Relaxed surfaces of TbFe2GeN (Cmcm)

Miller indices refer to the conventional cell with roughly a = 3.8 Å, b = 10.9 Å, c = 7.0 Å. A slab's termination, or an adsorbate's site, needn't be the most stable one. Unless it was free, the lattice is the bulk crystal's, which may come from another functional.

A (112) slab (40 Fe, 20 Ge, 20 N and 20 Tb atoms), relaxed in r2SCAN:
100
Lattice="10.1553 0 0 2.5124 11.2676 0 0 0 26.5834" pbc="T T F"
Ge 8.83 1.97 7.581
Ge 10.086 7.604 7.581
Fe 0.887 2.809 7.887
Fe 2.143 8.443 7.887
Fe 6.661 2.66 8.236
Fe 7.917 8.294 8.236
Tb 3.867 4.075 8.419
N 6.324 4.453 8.442
Tb 5.123 9.709 8.419
N 7.58 10.086 8.442
N 1.238 4.458 8.51
Tb 8.932 4.893 8.524
N 2.494 10.092 8.51
Tb 10.189 10.527 8.524
Ge 2.611 1.366 8.59
Ge 3.867 7 8.59
Fe 4.855 0.636 8.651
Fe 6.111 6.269 8.651
Fe 0.294 0.595 8.946
Fe 1.55 6.229 8.946
Fe 8.762 2.201 10.103
Fe 10.018 7.835 10.103
Ge 6.464 1.401 10.266
Ge 7.721 7.035 10.266
Fe 4.121 2.052 10.613
Fe 5.377 7.686 10.613
Tb 1.345 3.518 10.76
N 3.875 3.936 10.758
N 8.957 3.915 10.818
Tb 2.602 9.152 10.76
N 10.213 9.549 10.818
N 5.132 9.57 10.758
Fe 2.396 0.196 10.867
Fe 3.652 5.83 10.867
Tb 6.428 4.302 10.958
Tb 7.684 9.936 10.958
Ge 10.245 0.8 11.402
Ge 11.502 6.434 11.402
Fe 9.224 5.618 11.497
Fe 10.48 11.252 11.497
Ge 3.902 0.842 12.696
Fe 6.182 1.63 12.653
Ge 5.158 6.476 12.696
Fe 7.438 7.264 12.653
Fe 1.63 1.52 13.118
Fe 2.886 7.154 13.118
Tb 8.991 2.92 13.205
Tb 10.247 8.554 13.205
N 1.362 3.346 13.292
N 6.44 3.346 13.292
N 2.618 8.98 13.292
N 7.696 8.98 13.292
Tb 3.888 3.772 13.378
Tb 5.145 9.405 13.378
Fe 11.249 5.172 13.466
Fe 12.505 10.806 13.466
Ge 7.721 0.216 13.887
Fe 6.698 5.061 13.931
Ge 8.977 5.85 13.887
Fe 7.954 10.695 13.931
Fe 3.655 1.073 15.087
Fe 4.911 6.707 15.087
Ge 1.377 0.258 15.181
Ge 2.634 5.892 15.181
Tb 6.451 2.389 15.625
Tb 7.708 8.023 15.625
Fe 9.227 0.862 15.716
Fe 10.483 6.496 15.716
N 3.922 2.777 15.766
N 9.004 2.755 15.825
Tb 1.378 3.173 15.823
N 5.178 8.411 15.766
N 10.26 8.389 15.825
Tb 2.635 8.807 15.823
Fe 8.758 4.64 15.97
Fe 10.014 10.273 15.97
Ge 6.415 5.29 16.317
Ge 7.671 10.924 16.318
Fe 4.117 4.491 16.48
Fe 5.373 10.125 16.48
Fe 1.174 0.463 17.638
Fe 2.43 6.097 17.638
Fe 6.768 0.422 17.932
Fe 8.024 6.056 17.932
Ge 10.268 5.326 17.994
Ge 11.525 10.959 17.994
Tb 3.947 1.798 18.059
N 1.486 2.234 18.073
N 6.555 2.239 18.142
Tb 5.203 7.432 18.059
N 2.742 7.867 18.073
N 7.811 7.873 18.142
Tb 9.012 2.616 18.164
Tb 10.268 8.25 18.164
Fe 6.218 4.031 18.348
Fe 7.474 9.665 18.348
Fe 1.837 3.882 18.696
Fe 3.093 9.516 18.696
Ge 4.05 4.722 19.002
Ge 5.306 10.356 19.002

A (102) slab (40 Fe, 20 Ge, 20 N and 20 Tb atoms, net moment 1.5 μB), relaxed in r2SCAN:
100
Lattice="10.1553 0 0 0 10.9779 0 0 0 27.311" pbc="T T F"
Ge 8.816 2.844 7.761
Ge 3.738 8.134 7.761
Fe 0.864 3.768 7.899
Fe 5.941 7.209 7.899
Tb 3.8 5.136 8.131
N 6.238 5.424 8.064
N 1.16 5.554 8.064
Tb 8.878 5.842 8.131
Fe 6.63 3.642 8.259
Fe 1.552 7.336 8.259
Ge 2.607 2.514 8.882
Ge 7.684 8.464 8.882
Fe 4.857 1.814 9.111
Fe 9.935 9.164 9.111
Tb 7.706 0.442 9.283
Tb 2.628 10.536 9.283
N 5.132 0.033 9.359
Fe 0.3 1.806 9.398
Fe 5.378 9.171 9.398
N 0.054 10.945 9.359
Fe 8.759 3.626 10.178
Fe 3.682 7.352 10.178
Ge 6.458 2.918 10.531
Tb 1.325 5.07 10.541
N 3.847 5.489 10.463
N 8.924 5.489 10.463
Tb 6.402 5.908 10.541
Ge 1.381 8.06 10.531
Fe 4.114 3.629 10.711
Fe 9.192 7.349 10.711
Fe 2.409 1.854 11.355
Fe 7.486 9.124 11.355
N 2.649 0.019 11.717
N 7.727 10.959 11.717
Tb 5.183 0.389 11.776
Ge 0.106 2.574 11.751
Ge 5.184 8.404 11.751
Tb 0.106 10.588 11.776
Fe 7.978 1.799 12.026
Fe 2.9 9.179 12.026
Fe 6.175 3.68 12.794
Fe 1.097 7.298 12.794
Ge 3.899 2.913 13.009
Tb 8.971 5.051 13.019
N 1.348 5.48 13.017
N 6.425 5.498 13.017
Tb 3.893 5.926 13.019
Ge 8.977 8.065 13.009
Fe 1.63 3.668 13.265
Fe 6.708 7.31 13.265
Fe 9.992 1.821 14.046
Fe 4.915 9.157 14.046
N 0.12 0.009 14.294
Tb 2.652 0.438 14.292
Ge 7.724 2.576 14.302
Ge 2.646 8.402 14.302
Tb 7.729 10.54 14.292
N 5.198 10.969 14.294
Fe 5.448 1.809 14.517
Fe 0.371 9.169 14.517
Fe 3.645 3.69 15.285
Fe 8.722 7.288 15.285
Tb 6.439 5.099 15.535
Tb 1.362 5.878 15.535
Ge 1.362 2.915 15.56
N 3.896 5.508 15.594
N 8.974 5.47 15.594
Ge 6.439 8.063 15.56
Fe 9.214 3.635 15.956
Fe 4.137 7.343 15.956
Fe 7.509 1.86 16.6
Fe 2.431 9.117 16.6
N 2.699 0 16.848
N 7.776 0 16.848
Tb 0.143 0.419 16.77
Ge 5.165 2.571 16.78
Ge 0.087 8.407 16.78
Tb 5.221 10.558 16.77
Fe 2.863 1.863 17.133
Fe 7.941 9.115 17.133
Fe 1.167 3.682 17.913
Fe 6.245 7.295 17.913
Tb 3.917 5.047 18.028
N 1.413 5.522 17.952
N 6.491 5.456 17.952
Tb 8.995 5.931 18.028
Fe 6.766 3.675 18.2
Fe 1.688 7.303 18.2
Ge 9.016 2.975 18.429
Ge 3.939 8.003 18.429
Fe 4.993 1.847 19.052
Fe 10.07 9.131 19.052
N 5.385 0.065 19.247
Tb 7.823 0.353 19.18
Tb 2.745 10.625 19.18
N 0.308 10.913 19.247
Fe 0.604 1.72 19.412
Fe 5.682 9.257 19.412
Ge 2.807 2.645 19.55
Ge 7.885 8.333 19.55

A (110) slab (32 Fe, 16 Ge, 16 N and 16 Tb atoms), relaxed in r2SCAN:
80
Lattice="7.2182 0 0 0 11.5443 0 0 0 28.7042" pbc="T T F"
Tb 1.805 5.491 7.968
Tb 1.805 11.263 7.968
Ge 5.414 1.813 8.143
Ge 5.414 7.585 8.143
Fe 0.27 2.861 8.813
Fe 3.339 2.861 8.813
Fe 0.27 8.633 8.813
Fe 3.339 8.633 8.813
N 0.17 4.628 9.304
N 3.439 4.629 9.304
N 0.17 10.401 9.304
N 3.439 10.401 9.304
Fe 4.015 0.609 9.745
Fe 6.812 0.609 9.745
Fe 4.015 6.381 9.745
Fe 6.812 6.381 9.745
Ge 1.805 1.635 10.166
Ge 1.805 7.407 10.166
Tb 5.414 3.728 10.712
Tb 5.414 9.5 10.712
Tb 1.805 4.496 11.145
Tb 1.805 10.268 11.145
Ge 5.414 0.78 11.714
Ge 5.414 6.552 11.714
Fe 0.357 1.843 12.093
Fe 3.252 1.842 12.093
Fe 0.357 7.615 12.093
Fe 3.252 7.615 12.093
N 3.622 3.555 12.661
N 7.206 3.555 12.66
N 3.622 9.327 12.66
N 7.205 9.327 12.661
Fe 3.978 5.278 13.209
Fe 6.849 5.279 13.209
Fe 3.978 11.051 13.209
Fe 6.849 11.051 13.209
Ge 1.805 0.561 13.562
Ge 1.805 6.333 13.562
Tb 5.414 2.61 14.188
Tb 5.414 8.382 14.188
Tb 1.805 3.409 14.516
Tb 1.805 9.182 14.516
Ge 5.414 5.458 15.142
Ge 5.414 11.23 15.142
Fe 0.369 0.741 15.495
Fe 3.24 0.74 15.495
Fe 0.369 6.513 15.495
Fe 3.24 6.513 15.495
N 0.013 2.464 16.044
N 3.596 2.464 16.044
N 0.013 8.236 16.044
N 3.596 8.236 16.044
Fe 3.966 4.176 16.611
Fe 6.861 4.177 16.611
Fe 3.966 9.949 16.611
Fe 6.861 9.949 16.611
Ge 1.805 5.239 16.99
Ge 1.805 11.011 16.99
Tb 5.414 1.523 17.559
Tb 5.414 7.296 17.559
Tb 1.805 2.291 17.992
Tb 1.805 8.063 17.992
Ge 5.414 4.384 18.538
Ge 5.414 10.156 18.538
Fe 0.406 5.41 18.959
Fe 3.203 5.411 18.959
Fe 0.406 11.183 18.959
Fe 3.203 11.182 18.959
N 3.779 1.391 19.4
N 7.048 1.39 19.4
N 3.779 7.162 19.4
N 7.048 7.163 19.4
Fe 3.879 3.158 19.891
Fe 6.948 3.158 19.891
Fe 3.879 8.93 19.891
Fe 6.948 8.93 19.891
Ge 1.805 4.206 20.561
Ge 1.805 9.978 20.561
Tb 5.414 0.528 20.736
Tb 5.414 6.301 20.736
